Relaxed structures: P-3m1 Rb2PtC2(11-20) on I-42d CuGaS2(103)

2 cells of Rb2PtC2(11-20) on 2 of CuGaS2(103), with [0001] along [010]; the film is strained by +2.7% and +2.2% in the plane and −1.8% along its normal. The learned potential PET-MAD placed the film on the substrate, for up to three pairs of terminations. DFT then relaxed up to 6 Å on each side of the interface, with the rest of the substrate held and the rest of the film rigid, and the same atoms of each slab alone.

The interface (36 C, 32 Cu, 32 Ga, 18 Pt, 36 Rb and 64 S atoms), relaxed in r2SCAN+rVV10:
218
Lattice="5.3055 0 0 0 19.0472 0 0 0 60.48" pbc="T T F"
S 3.842 0.803 7.482
S 1.189 10.327 7.482
S 1.322 6.67 8.301
S 3.975 16.194 8.301
Ga 2.185 8.774 8.496
Ga 4.838 18.298 8.496
S 1.344 3.039 9.207
S 3.997 12.563 9.207
Cu 2.83 1.152 9.448
Ga 2.302 5.022 9.403
Cu 0.177 10.675 9.448
Ga 4.955 14.546 9.403
S 3.956 8.917 9.933
S 1.304 18.44 9.933
Cu 0.097 7.101 10.207
Cu 2.75 16.625 10.207
S 4.076 5.278 10.727
S 1.424 14.801 10.727
Ga 0.002 3.321 11.007
Ga 2.654 12.845 11.007
S 3.947 1.549 11.414
S 1.295 11.072 11.414
Ga 2.679 9.28 11.785
Ga 0.026 18.803 11.785
S 1.323 7.458 12.127
S 3.976 16.982 12.127
Cu 2.633 5.607 12.48
Cu 5.286 15.131 12.48
S 1.314 3.783 12.863
S 3.967 13.306 12.863
Cu 2.653 1.97 13.238
Cu 0 11.493 13.238
S 1.326 0.145 13.604
S 3.979 9.669 13.604
Ga 0 7.84 13.967
Ga 2.653 17.364 13.967
S 3.977 6.013 14.331
S 1.324 15.537 14.331
Ga 0 4.187 14.695
Ga 2.653 13.71 14.695
S 3.979 2.358 15.058
S 1.326 11.881 15.058
Cu 0 0.533 15.424
Cu 2.653 10.057 15.424
S 1.329 8.23 15.788
S 3.982 17.754 15.788
Cu 2.653 6.403 16.153
Cu 0 15.927 16.153
S 1.326 4.579 16.518
S 3.979 14.102 16.518
Ga 2.653 2.75 16.881
Ga 0 12.274 16.881
S 1.324 0.923 17.245
S 3.977 10.447 17.245
Ga 0 8.62 17.61
Ga 2.653 18.144 17.61
S 3.979 6.791 17.973
S 1.326 16.315 17.973
Cu 0 4.967 18.338
Cu 2.653 14.49 18.338
S 3.982 3.14 18.703
S 1.329 12.664 18.703
Cu 0 1.313 19.067
Cu 2.653 10.837 19.067
S 1.326 9.012 19.432
S 3.979 18.536 19.432
Ga 2.653 7.183 19.795
Ga 0 16.707 19.795
S 1.324 5.357 20.16
S 3.977 14.88 20.16
Ga 2.653 3.53 20.524
Ga 0 13.054 20.524
S 1.326 1.701 20.887
S 3.979 11.225 20.887
Cu 0 9.4 21.252
Cu 2.653 18.924 21.252
S 3.982 7.573 21.617
S 1.329 17.097 21.617
Cu 0 5.747 21.981
Cu 2.653 15.27 21.981
S 3.979 3.922 22.347
S 1.326 13.446 22.347
Ga 0 2.093 22.709
Ga 2.653 11.617 22.709
S 3.977 0.267 23.074
S 1.324 9.79 23.074
Ga 2.653 7.963 23.438
Ga 0 17.487 23.438
S 1.326 6.135 23.801
S 3.979 15.658 23.801
Cu 2.653 4.31 24.167
Cu 0 13.834 24.167
S 1.329 2.483 24.531
S 3.982 12.007 24.531
Cu 2.653 0.657 24.895
Cu 0 10.18 24.895
S 3.983 8.343 25.26
S 1.351 17.862 25.252
Ga 0.039 6.534 25.682
Ga 2.713 16.058 25.694
S 3.978 4.719 25.984
S 1.327 14.248 25.986
Ga 0.002 2.892 26.333
Ga 2.639 12.418 26.329
S 4.01 1.035 26.654
S 1.323 10.568 26.67
Cu 2.563 8.695 27.021
Cu 5.279 18.236 27.039
S 1.288 6.901 27.588
S 4.014 16.426 27.572
Cu 2.78 5.122 27.914
Cu 0.155 14.625 27.941
S 1.414 3.277 28.115
S 4.024 12.811 28.129
Ga 2.711 1.411 28.49
Ga 5.272 10.925 28.474
S 3.861 9.146 28.816
S 1.328 18.66 28.802
Cu 4.892 3.549 29.341
Ga 5.145 7.345 29.434
Cu 2.208 13.006 29.405
Ga 2.625 16.872 29.447
S 3.971 5.471 29.812
S 1.429 15.009 29.789
S 3.965 1.778 30.322
Cu 2.078 9.207 30.279
Cu 4.939 18.785 30.313
S 1.133 11.297 30.355
Rb 1.478 4.857 31.703
Rb 4.45 14.382 31.717
Pt 0.349 7.958 31.841
Pt 3.219 17.504 31.83
C 2.39 7.985 31.926
C 5.259 17.511 31.917
C 3.666 7.96 31.977
C 1.23 17.497 31.98
Rb 1.505 1.505 32.149
Rb 3.768 10.999 32.1
Pt 4.074 3.241 34.613
C 0.782 3.254 34.631
C 2.061 3.259 34.633
Rb 2.975 6.356 34.602
Rb 2.125 15.812 34.608
Rb 5.048 0.065 34.664
Rb 0.658 9.678 34.682
C 0.733 12.781 34.691
C 2.009 12.764 34.692
Pt 4.025 12.783 34.723
Rb 2.542 1.641 37.262
Rb 0.2 4.861 37.265
C 0.725 8.007 37.264
C 2.004 8.016 37.264
Pt 4.017 8.01 37.263
Rb 2.542 11.164 37.262
Rb 0.2 14.384 37.265
C 0.725 17.53 37.264
C 2.004 17.54 37.264
Pt 4.017 17.534 37.263
Rb 0.2 0.099 39.893
C 0.725 3.245 39.891
Pt 4.017 3.248 39.891
C 2.004 3.255 39.891
Rb 2.542 6.403 39.89
Rb 0.2 9.623 39.893
C 0.725 12.769 39.891
C 2.004 12.778 39.891
Pt 4.017 12.772 39.891
Rb 2.542 15.926 39.89
Rb 2.542 1.641 42.518
Rb 0.2 4.861 42.52
C 0.725 8.007 42.519
C 2.004 8.016 42.519
Pt 4.017 8.01 42.518
Rb 2.542 11.164 42.518
Rb 0.2 14.384 42.52
C 0.725 17.53 42.519
C 2.004 17.54 42.519
Pt 4.017 17.534 42.518
Rb 0.2 0.099 45.148
C 0.725 3.245 45.147
Pt 4.017 3.248 45.146
C 2.004 3.255 45.147
Rb 2.542 6.403 45.146
Rb 0.2 9.623 45.148
C 0.725 12.769 45.147
C 2.004 12.778 45.147
Pt 4.017 12.772 45.146
Rb 2.542 15.926 45.146
Rb 2.542 1.641 47.773
Rb 0.2 4.861 47.776
C 0.725 8.007 47.775
C 2.004 8.016 47.775
Pt 4.017 8.01 47.774
Rb 2.542 11.164 47.773
Rb 0.2 14.384 47.776
C 0.725 17.53 47.775
C 2.004 17.54 47.775
Pt 4.017 17.534 47.774
Rb 0.145 0.157 50.273
Rb 2.573 6.356 50.274
Rb 0.145 9.681 50.273
Rb 2.573 15.879 50.274
C 0.733 3.262 50.521
C 2.005 3.254 50.52
Pt 4.021 3.255 50.54
C 0.733 12.786 50.521
C 2.005 12.777 50.52
Pt 4.021 12.779 50.54
C 1.985 8.001 52.748
C 1.985 17.525 52.748
C 0.715 8.05 52.75
Pt 4.004 8.019 52.755
Pt 4.004 17.543 52.755
C 0.715 17.573 52.75
Rb 2.368 1.36 53.001
Rb 0.358 5.168 53.011
Rb 2.368 10.884 53.001
Rb 0.358 14.691 53.011

The strained slab of P-3m1 Rb2PtC2(11-20) alone (36 C, 18 Pt and 36 Rb atoms), relaxed in r2SCAN+rVV10:
90
Lattice="5.3055 0 0 0 19.0472 0 0 0 34.56" pbc="T T F"
Rb 2.398 1.334 6.789
Rb 0.347 5.154 6.788
Rb 2.399 10.858 6.788
Rb 0.347 14.677 6.788
C 0.732 8.033 6.995
C 2.006 7.977 6.996
Pt 4.022 8.006 7.01
C 2.005 17.5 6.997
Pt 4.02 17.529 7.012
C 0.73 17.556 6.997
C 0.739 3.24 9.268
C 2.018 3.24 9.268
Pt 4.031 3.241 9.266
C 0.741 12.763 9.268
C 2.02 12.763 9.268
Pt 4.033 12.764 9.266
Rb 0.167 0.106 9.497
Rb 2.584 6.371 9.492
Rb 0.168 9.63 9.496
Rb 2.583 15.893 9.493
Rb 2.557 1.623 12.025
Rb 0.215 4.843 12.028
C 0.74 7.989 12.026
C 2.019 7.998 12.026
Pt 4.032 7.992 12.026
Rb 2.557 11.146 12.025
Rb 0.215 14.366 12.028
C 0.74 17.512 12.026
C 2.019 17.522 12.026
Pt 4.032 17.515 12.026
Rb 0.215 0.081 14.655
C 0.74 3.227 14.654
C 2.019 3.236 14.654
Pt 4.032 3.23 14.653
Rb 2.557 6.385 14.653
Rb 0.215 9.604 14.655
C 0.74 12.751 14.654
C 2.019 12.76 14.654
Pt 4.032 12.754 14.653
Rb 2.557 15.908 14.653
Rb 2.557 1.623 17.281
Rb 0.215 4.843 17.283
C 0.74 7.989 17.282
C 2.019 7.998 17.282
Pt 4.032 7.992 17.281
Rb 2.557 11.146 17.281
Rb 0.215 14.366 17.283
C 0.74 17.512 17.282
C 2.019 17.522 17.282
Pt 4.032 17.515 17.281
Rb 0.215 0.081 19.911
C 0.74 3.227 19.91
C 2.019 3.236 19.91
Pt 4.032 3.23 19.909
Rb 2.557 6.385 19.909
Rb 0.215 9.604 19.911
C 0.74 12.751 19.91
C 2.019 12.76 19.91
Pt 4.032 12.754 19.909
Rb 2.557 15.908 19.909
Rb 2.557 1.623 22.536
Rb 0.215 4.843 22.539
C 0.74 7.989 22.538
C 2.019 7.998 22.538
Pt 4.032 7.992 22.537
Rb 2.557 11.146 22.536
Rb 0.215 14.366 22.539
C 0.74 17.512 22.538
C 2.019 17.522 22.538
Pt 4.032 17.515 22.537
Rb 0.16 0.139 25.035
Rb 2.588 6.338 25.037
Rb 0.16 9.663 25.035
Rb 2.588 15.861 25.037
C 0.748 3.244 25.284
C 2.02 3.236 25.282
Pt 4.036 3.237 25.303
C 0.748 12.768 25.284
C 2.02 12.759 25.282
Pt 4.036 12.761 25.303
C 0.73 8.032 27.513
C 2 7.983 27.51
Pt 4.019 8.001 27.518
C 2 17.507 27.51
Pt 4.019 17.525 27.518
C 0.73 17.555 27.513
Rb 2.383 1.342 27.764
Rb 0.372 5.15 27.774
Rb 2.383 10.866 27.764
Rb 0.372 14.674 27.774

The interface (36 C, 32 Cu, 32 Ga, 18 Pt, 36 Rb and 64 S atoms), relaxed in r2SCAN+rVV10:
218
Lattice="5.3055 0 0 0 19.0472 0 0 0 60.48" pbc="T T F"
S 3.676 8.848 7.421
S 1.023 18.371 7.421
Cu 2.532 0.661 8.047
S 3.888 5.256 8.038
Cu 5.185 10.185 8.047
S 1.235 14.78 8.038
Cu 4.878 7.234 8.441
Cu 2.226 16.758 8.441
Ga 4.896 3.707 9.125
Ga 2.243 13.23 9.125
S 4.034 1.616 9.207
S 1.381 11.139 9.207
Ga 2.722 9.225 9.397
Ga 0.069 18.748 9.397
S 1.332 7.414 9.828
S 3.985 16.937 9.828
Cu 2.847 5.596 10.034
Cu 0.194 15.12 10.034
S 1.325 3.845 10.565
S 3.978 13.369 10.565
Cu 2.58 1.969 10.966
Cu 5.233 11.492 10.966
S 1.306 0.111 11.313
S 3.959 9.635 11.313
Ga 0.02 7.828 11.65
Ga 2.673 17.352 11.65
S 3.961 6.007 12.013
S 1.308 15.53 12.013
Ga 0.003 4.203 12.418
Ga 2.655 13.726 12.418
S 3.979 2.358 12.761
S 1.326 11.881 12.761
Cu 0 0.533 13.126
Cu 2.653 10.057 13.126
S 1.329 8.23 13.491
S 3.982 17.754 13.491
Cu 2.653 6.403 13.855
Cu 0 15.927 13.855
S 1.326 4.579 14.22
S 3.979 14.102 14.22
Ga 2.653 2.75 14.584
Ga 0 12.274 14.584
S 1.324 0.923 14.948
S 3.977 10.447 14.948
Ga 0 8.62 15.312
Ga 2.653 18.144 15.312
S 3.979 6.791 15.675
S 1.326 16.315 15.675
Cu 0 4.967 16.041
Cu 2.653 14.49 16.041
S 3.982 3.14 16.405
S 1.329 12.664 16.405
Cu 0 1.313 16.769
Cu 2.653 10.837 16.769
S 1.326 9.012 17.135
S 3.979 18.536 17.135
Ga 2.653 7.183 17.498
Ga 0 16.707 17.498
S 1.324 5.357 17.862
S 3.977 14.88 17.862
Ga 2.653 3.53 18.226
Ga 0 13.054 18.226
S 1.326 1.701 18.589
S 3.979 11.225 18.589
Cu 0 9.4 18.955
Cu 2.653 18.924 18.955
S 3.982 7.573 19.319
S 1.329 17.097 19.319
Cu 0 5.747 19.683
Cu 2.653 15.27 19.683
S 3.979 3.922 20.049
S 1.326 13.446 20.049
Ga 0 2.093 20.412
Ga 2.653 11.617 20.412
S 3.977 0.267 20.776
S 1.324 9.79 20.776
Ga 2.653 7.963 21.141
Ga 0 17.487 21.141
S 1.326 6.135 21.503
S 3.979 15.658 21.503
Cu 2.653 4.31 21.869
Cu 0 13.834 21.869
S 1.329 2.483 22.233
S 3.982 12.007 22.233
Cu 2.653 0.657 22.598
Cu 0 10.18 22.598
S 3.979 8.356 22.963
S 1.326 17.879 22.963
Ga 0 6.527 23.326
Ga 2.653 16.05 23.326
S 3.977 4.7 23.69
S 1.324 14.224 23.69
Ga 0 2.873 24.055
Ga 2.653 12.397 24.055
S 3.979 1.045 24.418
S 1.326 10.568 24.418
Cu 2.64 8.75 24.745
Cu 0.01 18.288 24.767
S 1.321 6.938 25.145
S 3.995 16.462 25.141
Cu 2.631 5.102 25.562
Cu 5.294 14.623 25.552
S 1.377 3.213 25.863
S 4.005 12.753 25.868
Ga 2.773 1.429 26.349
Ga 0.063 10.95 26.316
S 3.92 9.183 26.562
S 1.331 18.701 26.567
Ga 5.257 7.435 26.945
Ga 2.667 16.944 26.969
S 4.16 5.415 27.228
S 1.527 14.931 27.209
Cu 2.653 13.003 27.72
Cu 0.12 3.588 27.759
S 4.047 1.815 28.207
Ga 2.19 5.53 28.233
S 1.28 11.278 28.215
Ga 4.958 15.098 28.345
Cu 2.639 9.44 28.486
Cu 0.103 19.025 28.515
S 1.331 7.534 28.742
S 4.068 17.098 28.762
S 3.959 13.533 29.503
S 1.377 4.022 29.606
Ga 2.522 2.018 30.112
Ga 5.003 11.492 30.051
S 1.68 19.029 30.147
S 4.079 9.491 30.212
Rb 4.393 5.872 31.381
Rb 2.346 15.359 31.782
Rb 1.438 9.058 32.033
Rb 4.508 18.654 31.958
C 0.082 2.722 32.322
Pt 3.379 2.737 32.276
Pt 0.17 12.258 32.292
C 2.18 12.275 32.346
C 1.35 2.723 32.364
C 3.446 12.302 32.375
C 1.234 7.349 34.637
C 2.512 7.324 34.63
Pt 4.525 7.331 34.625
Rb 3.294 10.432 34.731
C 1.144 16.843 34.66
C 2.421 16.816 34.673
Pt 4.434 16.831 34.677
Rb 2.449 0.845 34.755
Rb 0.752 4.352 34.842
Rb 0.735 13.834 34.917
C 1.212 2.526 37.342
C 2.491 2.536 37.342
Pt 4.504 2.529 37.342
Rb 3.029 5.684 37.341
Rb 0.687 8.903 37.343
C 1.212 12.05 37.342
C 2.491 12.059 37.342
Pt 4.504 12.053 37.342
Rb 3.029 15.207 37.341
Rb 0.687 18.427 37.343
Rb 3.029 0.922 39.969
Rb 0.687 4.142 39.971
C 1.212 7.288 39.97
C 2.491 7.297 39.97
Pt 4.504 7.291 39.969
Rb 3.029 10.445 39.969
Rb 0.687 13.665 39.971
C 1.212 16.811 39.97
C 2.491 16.821 39.97
Pt 4.504 16.815 39.969
C 1.212 2.526 42.598
C 2.491 2.536 42.598
Pt 4.504 2.529 42.597
Rb 3.029 5.684 42.597
Rb 0.687 8.903 42.599
C 1.212 12.05 42.598
C 2.491 12.059 42.598
Pt 4.504 12.053 42.597
Rb 3.029 15.207 42.597
Rb 0.687 18.427 42.599
Rb 3.029 0.922 45.224
Rb 0.687 4.142 45.227
C 1.212 7.288 45.226
C 2.491 7.297 45.226
Pt 4.504 7.291 45.225
Rb 3.029 10.445 45.224
Rb 0.687 13.665 45.227
C 1.212 16.811 45.226
C 2.491 16.821 45.226
Pt 4.504 16.815 45.225
C 1.212 2.526 47.854
C 2.491 2.536 47.854
Pt 4.504 2.529 47.853
Rb 3.029 5.684 47.852
Rb 0.687 8.903 47.855
C 1.212 12.05 47.854
C 2.491 12.059 47.854
Pt 4.504 12.053 47.853
Rb 3.029 15.207 47.852
Rb 0.687 18.427 47.855
Rb 3.06 0.875 50.353
Rb 0.633 4.2 50.351
Rb 3.06 10.399 50.353
Rb 0.633 13.724 50.351
C 1.22 7.305 50.6
C 2.493 7.297 50.598
Pt 4.508 7.298 50.619
C 1.22 16.829 50.6
C 2.493 16.82 50.598
Pt 4.508 16.822 50.619
C 2.473 2.52 52.826
Pt 4.491 2.538 52.834
C 1.202 2.569 52.829
C 2.473 12.044 52.826
C 1.202 12.093 52.829
Pt 4.491 12.062 52.834
Rb 2.856 5.403 53.08
Rb 0.845 9.211 53.09
Rb 2.856 14.927 53.08
Rb 0.845 18.734 53.09
